Relaxed structures from a DFT study of the reaction O-AlEt2* + H → O-AlEt(CH2CH2)* + H2 (hydrogen abstraction by a radical; following O-H* + AlEt3 → O-AlEt2* + C2H6; the grafted Al is bonded to one O and one OH of the surface) on α-cristobalite SiO2(101) with 4.9 single silanols per nm²

They can include metastable forms, forms that only their symmetry keeps from distorting, and reference structures, such as a clean host or a free molecule. Many lattices were held, and may come from another functional. Learned potentials proposed many of the starting structures, and made any amorphous part.

A slab (1 Al, 4 C, 25 H, 64 O and 32 Si atoms), relaxed in r2SCAN+rVV10 with the first 40 atoms held:
126
Lattice="12.8567 0 0 -2.0524 12.6918 0 0 0 25" pbc="T T F"
H 7.08 2.814 6
H 3.353 5.987 6
H -0.375 9.16 6
H 8.755 12.333 6
H 1.73 0.184 6.474
H 10.859 3.357 6.474
H 7.132 6.53 6.474
H 3.405 9.703 6.474
O 5.86 1.102 7.332
O 2.133 4.275 7.332
O 11.262 7.448 7.332
O 7.535 10.621 7.332
Si 6.589 2.542 7.355
Si 2.862 5.715 7.355
Si -0.866 8.888 7.355
Si 8.264 12.061 7.355
Si 2.254 0.295 7.843
O 9.267 0.518 7.774
Si 11.383 3.467 7.843
O 5.539 3.691 7.774
Si 7.656 6.64 7.843
O 1.812 6.864 7.774
Si 3.929 9.813 7.843
O 10.941 10.037 7.774
O 0 2.816 7.898
O 9.129 5.989 7.898
O 5.402 9.162 7.898
O 1.675 12.335 7.898
Si 5.232 0.017 8.345
O 2.383 1.84 8.29
Si 1.505 3.19 8.345
O 11.512 5.013 8.29
Si 10.634 6.363 8.345
O 7.785 8.186 8.29
Si 6.907 9.536 8.345
O 4.058 11.358 8.29
O 7.806 2.577 8.414
O 4.078 5.75 8.414
O 0.351 8.923 8.414
O 9.481 12.096 8.414
Si 9.105 1.718 8.856
O 10.407 2.674 8.868
Si 5.379 4.894 8.854
O 6.682 5.848 8.866
Si 1.651 8.065 8.853
O 2.954 9.021 8.864
Si 10.783 11.236 8.857
O -0.776 12.198 8.864
O 5.23 0.663 9.825
O 1.507 3.838 9.82
O 10.643 7.003 9.826
O 6.945 10.194 9.814
O 1.461 7.481 10.346
O 8.909 1.141 10.358
O 5.188 4.338 10.361
O 10.611 10.65 10.353
O 0.022 2.202 11.246
O 5.459 8.517 11.181
Si 6.249 9.928 11.235
O 1.677 11.728 11.24
Si 4.525 0.439 11.26
Si 0.816 3.615 11.256
O 9.187 5.347 11.255
Si 9.964 6.771 11.266
O 5.211 11.132 11.548
O 3.553 1.679 11.604
O -0.193 4.836 11.577
O 8.942 7.982 11.589
Si 9.372 1.35 11.899
Si 5.645 4.56 11.901
Si 1.919 7.732 11.882
Si 11.069 10.88 11.896
O 3.394 7.125 12.148
O 10.841 0.755 12.17
O 7.111 3.949 12.169
O 2.04 9.298 12.223
O -0.327 10.279 12.2
O -1.691 12.456 12.231
O 9.46 2.913 12.283
O 5.766 6.128 12.279
O 5.718 0.45 12.374
Si 12.395 1.14 12.384
O 1.976 3.65 12.381
Si 8.663 4.313 12.398
O 11.12 6.813 12.398
Si 4.94 7.511 12.353
O 7.385 9.966 12.384
Si 1.228 10.691 12.431
Si -0.409 5.951 12.738
Si 8.718 9.109 12.736
Si 4.976 12.266 12.665
O 8.312 0.529 12.834
Si 3.3 2.8 12.752
O 4.579 3.788 12.843
O 0.865 6.942 12.826
O 9.983 10.109 12.824
O -0.212 1.806 13.848
O 5.204 8.273 13.778
O 1.599 11.354 13.825
O 8.911 4.992 13.858
H 6.102 8.182 14.133
H 4.941 10.518 14.121
O 4.581 11.425 14.069
H 0.7 1.764 14.173
O 2.908 2.121 14.172
H 9.823 4.958 14.183
O -0.762 5.226 14.154
O 8.349 8.394 14.153
H -0.307 4.405 14.371
H 8.768 7.55 14.356
H 3.517 1.5 14.593
H 1.425 8.61 15.092
Al 2.835 11.43 15.069
H 5.144 1.36 15.434
H 3.807 9.139 15.768
C 4.988 0.451 16.038
C 1.688 8.933 16.104
C 2.977 9.771 16.112
H 2.854 0.711 16.537
H 0.83 9.501 16.481
H 5.927 0.383 16.61
H 1.769 8.028 16.716
C 3.829 0.647 17.033
H 3.235 10.032 17.149
H 3.937 1.551 17.643
H 1.713 12.491 17.723

A slab (1 Al, 4 C, 25 H, 64 O and 32 Si atoms), relaxed in r2SCAN+rVV10 with the first 40 atoms held:
126
Lattice="12.8567 0 0 -2.0524 12.6918 0 0 0 25" pbc="T T F"
H 7.08 2.814 6
H 3.353 5.987 6
H -0.375 9.16 6
H 8.755 12.333 6
H 1.73 0.184 6.474
H 10.859 3.357 6.474
H 7.132 6.53 6.474
H 3.405 9.703 6.474
O 5.86 1.102 7.332
O 2.133 4.275 7.332
O 11.262 7.448 7.332
O 7.535 10.621 7.332
Si 6.589 2.542 7.355
Si 2.862 5.715 7.355
Si -0.866 8.888 7.355
Si 8.264 12.061 7.355
Si 2.254 0.294 7.843
O 9.266 0.518 7.774
Si 11.383 3.467 7.843
O 5.539 3.691 7.774
Si 7.656 6.64 7.843
O 1.812 6.864 7.774
Si 3.929 9.813 7.843
O 10.942 10.037 7.774
O 0 2.816 7.898
O 9.129 5.989 7.898
O 5.402 9.162 7.898
O 1.675 12.335 7.898
Si 5.232 0.017 8.345
O 2.383 1.84 8.29
Si 1.505 3.19 8.345
O 11.512 5.013 8.29
Si 10.634 6.363 8.345
O 7.785 8.186 8.29
Si 6.907 9.536 8.345
O 4.058 11.358 8.29
O 7.806 2.577 8.414
O 4.078 5.75 8.414
O 0.351 8.923 8.414
O 9.48 12.096 8.414
Si 9.106 1.718 8.856
O 10.408 2.674 8.869
Si 5.379 4.895 8.856
O 6.682 5.848 8.866
Si 1.651 8.064 8.853
O 2.954 9.02 8.864
Si 10.783 11.237 8.856
O -0.777 12.199 8.863
O 5.22 0.67 9.824
O 1.506 3.841 9.818
O 10.639 7.002 9.827
O 6.959 10.194 9.812
O 1.463 7.472 10.343
O 8.909 1.143 10.36
O 5.192 4.353 10.37
O 10.612 10.653 10.354
O 0.01 2.219 11.249
O 5.453 8.529 11.175
Si 6.25 9.937 11.225
O 1.657 11.753 11.25
Si 4.52 0.455 11.263
Si 0.809 3.63 11.252
O 9.178 5.36 11.268
Si 9.96 6.782 11.269
O 5.214 11.147 11.515
O 3.561 1.702 11.621
O -0.195 4.855 11.569
O 8.942 7.998 11.586
Si 9.366 1.355 11.902
Si 5.641 4.585 11.912
Si 1.913 7.742 11.878
Si 11.066 10.893 11.896
O 10.837 0.767 12.18
O 7.104 3.97 12.192
O 3.389 7.142 12.16
O 2.035 9.313 12.186
O -0.334 10.292 12.214
O -1.695 12.471 12.222
O 9.446 2.918 12.283
O 5.764 6.153 12.292
O 5.72 0.45 12.368
Si 12.391 1.154 12.386
O 1.967 3.665 12.379
Si 8.659 4.323 12.411
O 11.114 6.825 12.403
Si 4.934 7.533 12.355
O 7.377 9.975 12.384
Si 1.224 10.699 12.431
Si 4.976 12.262 12.649
Si -0.412 5.965 12.736
Si 8.714 9.123 12.734
O 8.309 0.528 12.835
Si 3.296 2.829 12.762
O 0.857 6.961 12.826
O 9.975 10.127 12.824
O 4.572 3.82 12.854
O 5.193 8.321 13.772
O 1.609 11.333 13.834
O -0.21 1.812 13.852
O 8.919 4.991 13.873
O 4.584 11.39 14.033
O -0.764 5.232 14.148
H 6.088 8.227 14.136
H 4.92 10.471 14.061
H 0.704 1.774 14.173
O 2.897 2.169 14.189
H 9.836 4.967 14.185
O 8.342 8.41 14.151
H -0.314 4.406 14.358
H 8.772 7.574 14.366
H 3.549 1.655 14.684
H 2.738 8.265 14.8
H 5.37 1.348 15.056
Al 2.863 11.483 15.051
H 1.239 8.84 15.514
C 2.296 8.644 15.725
C 5.135 0.593 15.824
C 3.019 9.907 16.214
H 4.212 0.93 16.324
H 7.229 0.335 16.409
H 4.075 9.67 16.416
H 2.335 7.826 16.453
C 6.272 0.613 16.863
H 2.62 10.193 17.199
H 6.408 1.596 17.323
H 4.031 12.59 17.67

A slab (1 Al, 4 C, 25 H, 64 O and 32 Si atoms), relaxed in r2SCAN+rVV10 with the first 40 atoms held:
126
Lattice="12.8567 0 0 -2.0524 12.6918 0 0 0 25" pbc="T T F"
H 7.08 2.814 6
H 3.353 5.987 6
H -0.375 9.16 6
H 8.755 12.333 6
H 1.73 0.184 6.474
H 10.859 3.357 6.474
H 7.132 6.53 6.474
H 3.405 9.703 6.474
O 5.86 1.102 7.332
O 2.133 4.275 7.332
O 11.262 7.448 7.332
O 7.535 10.621 7.332
Si 6.589 2.542 7.355
Si 2.862 5.715 7.355
Si -0.866 8.888 7.355
Si 8.264 12.061 7.355
Si 2.254 0.295 7.843
O 9.267 0.518 7.774
Si 11.383 3.467 7.843
O 5.539 3.691 7.774
Si 7.656 6.64 7.843
O 1.812 6.864 7.774
Si 3.929 9.813 7.843
O 10.941 10.037 7.774
O 0 2.816 7.898
O 9.129 5.989 7.898
O 5.402 9.162 7.898
O 1.675 12.335 7.898
Si 5.232 0.017 8.345
O 2.383 1.84 8.29
Si 1.505 3.19 8.345
O 11.512 5.013 8.29
Si 10.634 6.363 8.345
O 7.785 8.186 8.29
Si 6.907 9.536 8.345
O 4.058 11.358 8.29
O 7.806 2.577 8.414
O 4.078 5.75 8.414
O 0.351 8.923 8.414
O 9.481 12.096 8.414
Si 9.105 1.718 8.857
O 10.407 2.673 8.868
Si 5.379 4.895 8.855
O 6.683 5.849 8.866
Si 1.651 8.065 8.852
O 2.955 9.02 8.865
Si 10.783 11.237 8.857
O -0.776 12.198 8.864
O 5.221 0.669 9.824
O 1.509 3.838 9.819
O 10.643 7.001 9.827
O 6.956 10.19 9.814
O 1.46 7.471 10.341
O 8.905 1.144 10.361
O 5.187 4.353 10.368
O 10.607 10.655 10.354
O 0.021 2.2 11.242
O 5.456 8.517 11.175
Si 6.252 9.926 11.228
O 1.665 11.739 11.239
Si 4.522 0.445 11.262
Si 0.813 3.615 11.252
O 9.187 5.343 11.256
Si 9.963 6.768 11.266
O 5.213 11.132 11.524
O 3.558 1.687 11.623
O -0.198 4.835 11.568
O 8.939 7.978 11.588
Si 9.364 1.348 11.904
Si 5.639 4.576 11.909
Si 1.91 7.733 11.877
Si 11.063 10.882 11.898
O 10.837 0.76 12.172
O 7.104 3.962 12.179
O 3.387 7.132 12.151
O 2.033 9.303 12.192
O -0.334 10.281 12.2
O -1.699 12.457 12.241
O 9.444 2.909 12.296
O 5.761 6.143 12.3
O 5.721 0.442 12.368
Si 12.39 1.145 12.384
O 1.97 3.654 12.379
Si 8.658 4.316 12.404
O 11.116 6.809 12.401
Si 4.931 7.524 12.355
O 7.381 9.962 12.384
Si 1.222 10.692 12.422
Si -0.411 5.946 12.734
Si 8.714 9.104 12.736
Si 4.975 12.251 12.655
O 8.31 0.516 12.835
Si 3.297 2.815 12.764
O 0.857 6.944 12.821
O 9.977 10.107 12.824
O 4.574 3.806 12.851
O -0.216 1.821 13.844
O 5.183 8.314 13.771
O 1.598 11.34 13.822
O 8.91 5.002 13.86
O 4.576 11.384 14.04
O -0.757 5.21 14.146
H 6.076 8.218 14.141
H 4.91 10.465 14.068
H 0.694 1.772 14.176
O 2.901 2.158 14.192
H 9.822 4.965 14.185
O 8.346 8.388 14.152
H -0.332 4.365 14.331
H 8.747 7.532 14.342
H 3.55 1.631 14.678
H 2.716 8.24 14.803
Al 2.84 11.476 15.05
H 5.372 1.343 15.102
H 1.194 8.851 15.437
C 2.236 8.639 15.7
C 5.12 0.572 15.849
C 2.96 9.895 16.207
H 7.208 0.275 16.439
H 4.2 0.912 16.351
H 2.225 7.831 16.439
H 4.006 9.648 16.439
C 6.251 0.548 16.895
H 2.536 10.187 17.181
H 6.394 1.515 17.387
H 3.999 12.502 17.679

A slab (1 Al, 4 C, 26 H, 64 O and 32 Si atoms, net moment 1 μB), relaxed in r2SCAN+rVV10 with the first 40 atoms held:
127
Lattice="12.8567 0 0 -2.0524 12.6918 0 0 0 25" pbc="T T F"
H 7.08 2.814 6
H 3.353 5.987 6
H -0.375 9.16 6
H 8.755 12.333 6
H 1.73 0.184 6.474
H 10.859 3.357 6.474
H 7.132 6.53 6.474
H 3.405 9.703 6.474
O 5.86 1.102 7.332
O 2.133 4.275 7.332
O 11.262 7.448 7.332
O 7.535 10.621 7.332
Si 6.589 2.542 7.355
Si 2.862 5.715 7.355
Si -0.866 8.888 7.355
Si 8.264 12.061 7.355
Si 2.254 0.294 7.843
O 9.266 0.518 7.774
Si 11.383 3.467 7.843
O 5.539 3.691 7.774
Si 7.656 6.64 7.843
O 1.812 6.864 7.774
Si 3.929 9.813 7.843
O 10.942 10.037 7.774
O 0 2.816 7.898
O 9.129 5.989 7.898
O 5.402 9.162 7.898
O 1.675 12.335 7.898
Si 5.232 0.017 8.345
O 2.383 1.84 8.29
Si 1.505 3.19 8.345
O 11.512 5.013 8.29
Si 10.634 6.363 8.345
O 7.785 8.186 8.29
Si 6.907 9.536 8.345
O 4.058 11.358 8.29
O 7.806 2.577 8.414
O 4.078 5.75 8.414
O 0.351 8.923 8.414
O 9.48 12.096 8.414
Si 9.106 1.718 8.856
O 10.408 2.674 8.868
Si 5.378 4.895 8.855
O 6.682 5.848 8.865
Si 1.651 8.065 8.852
O 2.954 9.021 8.864
Si 10.782 11.236 8.856
O -0.777 12.198 8.863
O 5.222 0.675 9.821
O 1.506 3.843 9.816
O 10.647 7.008 9.823
O 6.957 10.195 9.812
O 1.463 7.472 10.341
O 8.912 1.144 10.36
O 5.188 4.35 10.365
O 10.608 10.65 10.352
O 0.021 2.214 11.249
O 9.19 5.354 11.247
O 5.456 8.528 11.175
Si 6.254 9.935 11.228
O 1.661 11.751 11.235
Si 4.521 0.456 11.259
Si 0.814 3.628 11.253
Si 9.966 6.779 11.263
O 5.219 11.143 11.526
O 3.559 1.699 11.622
O -0.194 4.85 11.571
O 8.942 7.989 11.581
Si 9.372 1.357 11.902
Si 5.646 4.582 11.904
Si 1.916 7.742 11.875
Si 11.066 10.885 11.893
O 10.843 0.768 12.178
O 7.112 3.969 12.169
O 3.392 7.139 12.152
O 2.04 9.314 12.183
O -0.331 10.285 12.198
O -1.694 12.462 12.223
O 9.455 2.921 12.283
O 5.768 6.15 12.284
O 5.721 0.452 12.363
Si 12.398 1.149 12.386
O 1.976 3.671 12.374
Si 8.665 4.325 12.395
O 11.118 6.823 12.398
Si 4.937 7.529 12.353
O 7.384 9.969 12.383
Si 1.224 10.699 12.417
Si -0.408 5.964 12.734
Si 8.718 9.112 12.733
Si 4.979 12.267 12.651
O 8.312 0.533 12.834
Si 3.301 2.83 12.761
O 0.862 6.96 12.823
O 9.98 10.115 12.824
O 4.583 3.815 12.851
O 8.917 5.013 13.85
O 5.193 8.308 13.773
O 1.601 11.346 13.817
O -0.198 1.807 13.851
O 4.579 11.409 14.042
O -0.758 5.238 14.15
H 6.084 8.209 14.143
O 8.353 8.391 14.148
H 4.926 10.497 14.088
H 0.716 1.772 14.172
O 2.899 2.179 14.189
H 9.824 4.963 14.186
H 8.754 7.535 14.336
H -0.29 4.426 14.374
H 3.555 1.688 14.703
H 2.749 8.257 14.794
Al 2.841 11.49 15.046
H 5.353 1.354 15.083
H 1.219 8.851 15.422
C 2.261 8.65 15.69
C 5.108 0.594 15.843
C 2.969 9.911 16.203
H 4.181 0.927 16.336
H 2.255 7.839 16.428
H 4.017 9.676 16.442
H 7.193 0.319 16.456
C 6.229 0.603 16.889
H 2.536 10.2 17.172
H 6.371 1.61 17.338
H 3.972 12.608 17.716
H 6.401 3.218 17.81

A slab (1 Al, 4 C, 26 H, 64 O and 32 Si atoms, net moment 1 μB), relaxed in r2SCAN+rVV10 with the first 40 atoms held:
127
Lattice="12.8567 0 0 -2.0524 12.6918 0 0 0 25" pbc="T T F"
H 7.08 2.814 6
H 3.353 5.987 6
H -0.375 9.16 6
H 8.755 12.333 6
H 1.73 0.184 6.474
H 10.859 3.357 6.474
H 7.132 6.53 6.474
H 3.405 9.703 6.474
O 5.86 1.102 7.332
O 2.133 4.275 7.332
O 11.262 7.448 7.332
O 7.535 10.621 7.332
Si 6.589 2.542 7.355
Si 2.862 5.715 7.355
Si -0.866 8.888 7.355
Si 8.264 12.061 7.355
Si 2.254 0.294 7.843
O 9.266 0.518 7.774
Si 11.383 3.467 7.843
O 5.539 3.691 7.774
Si 7.656 6.64 7.843
O 1.812 6.864 7.774
Si 3.929 9.813 7.843
O 10.942 10.037 7.774
O 0 2.816 7.898
O 9.129 5.989 7.898
O 5.402 9.162 7.898
O 1.675 12.335 7.898
Si 5.232 0.017 8.345
O 2.383 1.84 8.29
Si 1.505 3.19 8.345
O 11.512 5.013 8.29
Si 10.634 6.363 8.345
O 7.785 8.186 8.29
Si 6.907 9.536 8.345
O 4.058 11.358 8.29
O 7.806 2.577 8.414
O 4.078 5.75 8.414
O 0.351 8.923 8.414
O 9.48 12.096 8.414
Si 9.105 1.718 8.857
O 10.407 2.673 8.869
Si 5.379 4.895 8.857
O 6.683 5.848 8.866
Si 1.651 8.065 8.853
O 2.955 9.021 8.865
Si 10.783 11.237 8.857
O -0.777 12.199 8.864
O 5.221 0.67 9.824
O 1.504 3.838 9.821
O 10.635 6.999 9.828
O 6.959 10.191 9.813
O 1.463 7.478 10.345
O 8.903 1.142 10.361
O 5.192 4.356 10.373
O 10.613 10.655 10.356
O 5.457 8.521 11.18
Si 6.252 9.93 11.226
O 1.658 11.748 11.242
Si 4.52 0.451 11.261
O 0.011 2.212 11.253
Si 0.808 3.625 11.255
O 9.181 5.35 11.272
Si 9.957 6.775 11.27
O 5.21 11.137 11.511
O 3.559 1.694 11.623
O -0.196 4.85 11.574
O 8.936 7.989 11.59
Si 9.362 1.347 11.904
Si 5.64 4.58 11.917
Si 1.912 7.744 11.881
Si 11.064 10.889 11.9
O 10.833 0.757 12.173
O 7.102 3.964 12.195
O 3.388 7.142 12.161
O 2.036 9.314 12.196
O -0.334 10.29 12.215
O -1.696 12.467 12.234
O 9.44 2.908 12.294
O 5.759 6.147 12.307
O 5.719 0.444 12.369
Si 12.384 1.148 12.388
O 1.967 3.661 12.381
Si 8.658 4.316 12.417
O 11.113 6.823 12.402
Si 4.932 7.53 12.361
O 7.377 9.974 12.386
Si 1.223 10.701 12.429
Si 4.973 12.251 12.646
Si -0.413 5.963 12.737
Si 8.712 9.117 12.737
O 8.307 0.515 12.836
Si 3.293 2.821 12.763
O 0.856 6.96 12.826
O 9.975 10.118 12.825
O 4.571 3.81 12.854
O 5.188 8.324 13.776
O 1.606 11.353 13.826
O -0.229 1.811 13.854
O 8.917 4.986 13.877
O 4.574 11.371 14.025
H 6.08 8.222 14.146
H 4.919 10.455 14.057
H 0.681 1.771 14.184
O 2.892 2.157 14.187
H 9.834 4.96 14.19
O -0.764 5.236 14.152
O 8.338 8.406 14.155
H -0.306 4.416 14.368
H 8.768 7.571 14.371
H 3.533 1.609 14.656
H 2.702 8.239 14.839
H 5.404 1.335 15.024
Al 2.866 11.469 15.042
H 1.175 8.885 15.428
C 2.207 8.66 15.719
C 5.171 0.601 15.81
C 2.94 9.91 16.225
H 4.26 0.913 16.342
H 7.324 0.578 16.401
H 2.165 7.866 16.472
H 3.979 9.655 16.479
C 6.302 0.462 16.742
H 5.93 3.096 17.098
H 5.744 3.819 17.079
H 2.503 10.224 17.185
H 6.149 0.108 17.754

A slab (1 Al, 4 C, 24 H, 64 O and 32 Si atoms, net moment 1 μB), relaxed in r2SCAN+rVV10 with the first 40 atoms held:
125
Lattice="12.8567 0 0 -2.0524 12.6918 0 0 0 25" pbc="T T F"
H 7.08 2.814 6
H 3.353 5.987 6
H -0.375 9.16 6
H 8.755 12.333 6
H 1.73 0.184 6.474
H 10.859 3.357 6.474
H 7.132 6.53 6.474
H 3.405 9.703 6.474
O 5.86 1.102 7.332
O 2.133 4.275 7.332
O 11.262 7.448 7.332
O 7.535 10.621 7.332
Si 6.589 2.542 7.355
Si 2.862 5.715 7.355
Si -0.866 8.888 7.355
Si 8.264 12.061 7.355
Si 2.254 0.295 7.843
O 9.267 0.518 7.774
Si 11.383 3.467 7.843
O 5.539 3.691 7.774
Si 7.656 6.64 7.843
O 1.812 6.864 7.774
Si 3.929 9.813 7.843
O 10.941 10.037 7.774
O 0 2.816 7.898
O 9.129 5.989 7.898
O 5.402 9.162 7.898
O 1.675 12.335 7.898
Si 5.232 0.017 8.345
O 2.383 1.84 8.29
Si 1.505 3.19 8.345
O 11.512 5.013 8.29
Si 10.634 6.363 8.345
O 7.785 8.186 8.29
Si 6.907 9.536 8.345
O 4.058 11.358 8.29
O 7.806 2.577 8.414
O 4.078 5.75 8.414
O 0.351 8.923 8.414
O 9.481 12.096 8.414
Si 9.105 1.717 8.858
O 10.407 2.674 8.868
Si 5.379 4.895 8.856
O 6.683 5.848 8.865
Si 1.651 8.064 8.853
O 2.954 9.021 8.863
Si 10.782 11.236 8.856
O -0.777 12.198 8.863
O 5.221 0.671 9.824
O 1.501 3.836 9.821
O 10.64 7.001 9.826
O 6.96 10.196 9.81
O 1.469 7.465 10.341
O 8.904 1.143 10.362
O 5.191 4.355 10.369
O 10.604 10.649 10.351
O 5.456 8.522 11.166
Si 6.25 9.931 11.221
O 1.64 11.761 11.234
Si 4.514 0.455 11.26
O 0.005 2.215 11.255
Si 0.806 3.625 11.256
O 9.188 5.345 11.262
Si 9.96 6.773 11.267
O 5.207 11.135 11.512
O 3.564 1.707 11.619
O -0.195 4.854 11.574
O 8.933 7.983 11.583
Si 9.357 1.345 11.907
Si 5.64 4.585 11.911
Si 1.916 7.75 11.876
Si 11.058 10.884 11.894
O 10.829 0.759 12.18
O 7.102 3.97 12.187
O 3.391 7.15 12.166
O 2.037 9.326 12.155
O -0.341 10.282 12.203
O -1.703 12.461 12.223
O 9.436 2.907 12.297
O 5.764 6.153 12.294
O 5.71 0.435 12.37
Si 12.384 1.145 12.388
O 1.965 3.662 12.382
Si 8.658 4.318 12.41
O 11.113 6.824 12.4
Si 4.937 7.535 12.354
O 7.376 9.969 12.379
Si 1.214 10.7 12.412
Si 4.966 12.245 12.649
Si -0.408 5.97 12.735
Si 8.709 9.11 12.73
O 8.299 0.511 12.836
Si 3.296 2.829 12.764
O 0.858 6.97 12.822
O 9.971 10.112 12.822
O 4.57 3.823 12.854
O 5.211 8.33 13.765
O 1.592 11.344 13.814
O -0.217 1.799 13.856
O 8.917 5.001 13.866
H 4.898 10.434 14.034
O 4.565 11.356 14.026
H 6.113 8.238 14.115
O 8.334 8.393 14.145
H 0.696 1.759 14.18
O 2.902 2.167 14.19
H 9.831 4.969 14.185
O -0.756 5.248 14.153
H 8.743 7.542 14.343
H -0.282 4.441 14.381
H 3.56 1.663 14.688
H 2.957 7.943 15.04
Al 2.838 11.457 15.031
H 5.371 1.31 15.081
H 1.266 8.532 15.518
C 2.342 8.658 15.572
C 5.116 0.55 15.839
C 2.933 9.852 16.2
H 4.183 0.886 16.32
H 7.191 0.26 16.473
H 3.971 9.682 16.514
C 6.228 0.553 16.903
H 2.378 10.145 17.104
H 6.367 1.534 17.367
H 3.957 12.534 17.706

A slab (1 Al, 4 C, 24 H, 64 O and 32 Si atoms, net moment 1 μB), relaxed in r2SCAN+rVV10 with the first 40 atoms held:
125
Lattice="12.8567 0 0 -2.0524 12.6918 0 0 0 25" pbc="T T F"
H 7.08 2.814 6
H 3.353 5.987 6
H -0.375 9.16 6
H 8.755 12.333 6
H 1.73 0.184 6.474
H 10.859 3.357 6.474
H 7.132 6.53 6.474
H 3.405 9.703 6.474
O 5.86 1.102 7.332
O 2.133 4.275 7.332
O 11.262 7.448 7.332
O 7.535 10.621 7.332
Si 6.589 2.542 7.355
Si 2.862 5.715 7.355
Si -0.866 8.888 7.355
Si 8.264 12.061 7.355
Si 2.254 0.295 7.843
O 9.267 0.518 7.774
Si 11.383 3.467 7.843
O 5.539 3.691 7.774
Si 7.656 6.64 7.843
O 1.812 6.864 7.774
Si 3.929 9.813 7.843
O 10.941 10.037 7.774
O 0 2.816 7.898
O 9.129 5.989 7.898
O 5.402 9.162 7.898
O 1.675 12.335 7.898
Si 5.232 0.017 8.345
O 2.383 1.84 8.29
Si 1.505 3.19 8.345
O 11.512 5.013 8.29
Si 10.634 6.363 8.345
O 7.785 8.186 8.29
Si 6.907 9.536 8.345
O 4.058 11.358 8.29
O 7.806 2.577 8.414
O 4.078 5.75 8.414
O 0.351 8.923 8.414
O 9.481 12.096 8.414
Si 9.104 1.717 8.858
O 10.407 2.673 8.867
Si 5.379 4.895 8.855
O 6.683 5.848 8.865
Si 1.651 8.066 8.852
O 2.955 9.02 8.864
Si 10.783 11.237 8.858
O -0.777 12.199 8.863
O 5.225 0.668 9.82
O 1.512 3.833 9.823
O 10.642 6.997 9.827
O 6.952 10.197 9.811
O 1.457 7.483 10.345
O 8.903 1.144 10.361
O 5.191 4.353 10.367
O 10.616 10.654 10.357
O 0.02 2.195 11.24
O 5.46 8.518 11.167
Si 6.251 9.932 11.229
O 1.656 11.737 11.233
Si 4.523 0.438 11.253
Si 0.815 3.609 11.256
O 9.187 5.336 11.257
Si 9.963 6.762 11.267
O 5.212 11.131 11.54
O 3.561 1.686 11.599
O -0.194 4.829 11.573
O 8.939 7.972 11.588
Si 9.359 1.342 11.906
Si 5.637 4.578 11.91
Si 1.909 7.74 11.882
Si 11.064 10.88 11.903
O 3.387 7.138 12.145
O 10.835 0.758 12.168
O 7.1 3.965 12.188
O 2.033 9.308 12.214
O -0.332 10.288 12.221
O -1.701 12.456 12.246
O 9.438 2.903 12.301
O 5.757 6.145 12.299
Si 4.931 7.529 12.347
O 5.714 0.428 12.36
Si 12.387 1.143 12.383
O 1.967 3.637 12.391
Si 8.657 4.313 12.409
O 11.117 6.804 12.4
O 7.385 9.96 12.379
Si 1.225 10.701 12.43
Si -0.41 5.943 12.736
Si 8.714 9.099 12.734
Si 4.968 12.25 12.676
O 8.314 0.504 12.839
Si 3.302 2.799 12.751
O 4.565 3.807 12.844
O 0.857 6.943 12.82
O 9.979 10.1 12.824
O -0.22 1.821 13.843
O 5.181 8.327 13.761
O 1.613 11.37 13.822
O 8.913 5.003 13.862
H 4.867 10.41 14.017
O 4.566 11.343 14.043
H 6.072 8.233 14.136
H 0.689 1.766 14.175
O 2.933 2.103 14.171
H 9.825 4.967 14.187
O -0.754 5.212 14.15
O 8.343 8.385 14.151
H -0.332 4.365 14.336
H 8.741 7.527 14.343
H 3.53 1.44 14.539
H 5.727 2.244 14.735
H 2.758 8.125 14.751
Al 2.859 11.408 15.058
C 6.079 1.406 15.327
H 1.203 8.753 15.283
H 7.153 1.268 15.385
C 2.224 8.534 15.613
C 5.164 0.47 15.999
C 2.926 9.784 16.16
H 4.209 0.934 16.282
H 2.158 7.729 16.353
H 3.963 9.536 16.434
H 5.599 0.116 16.947
H 2.461 10.064 17.118
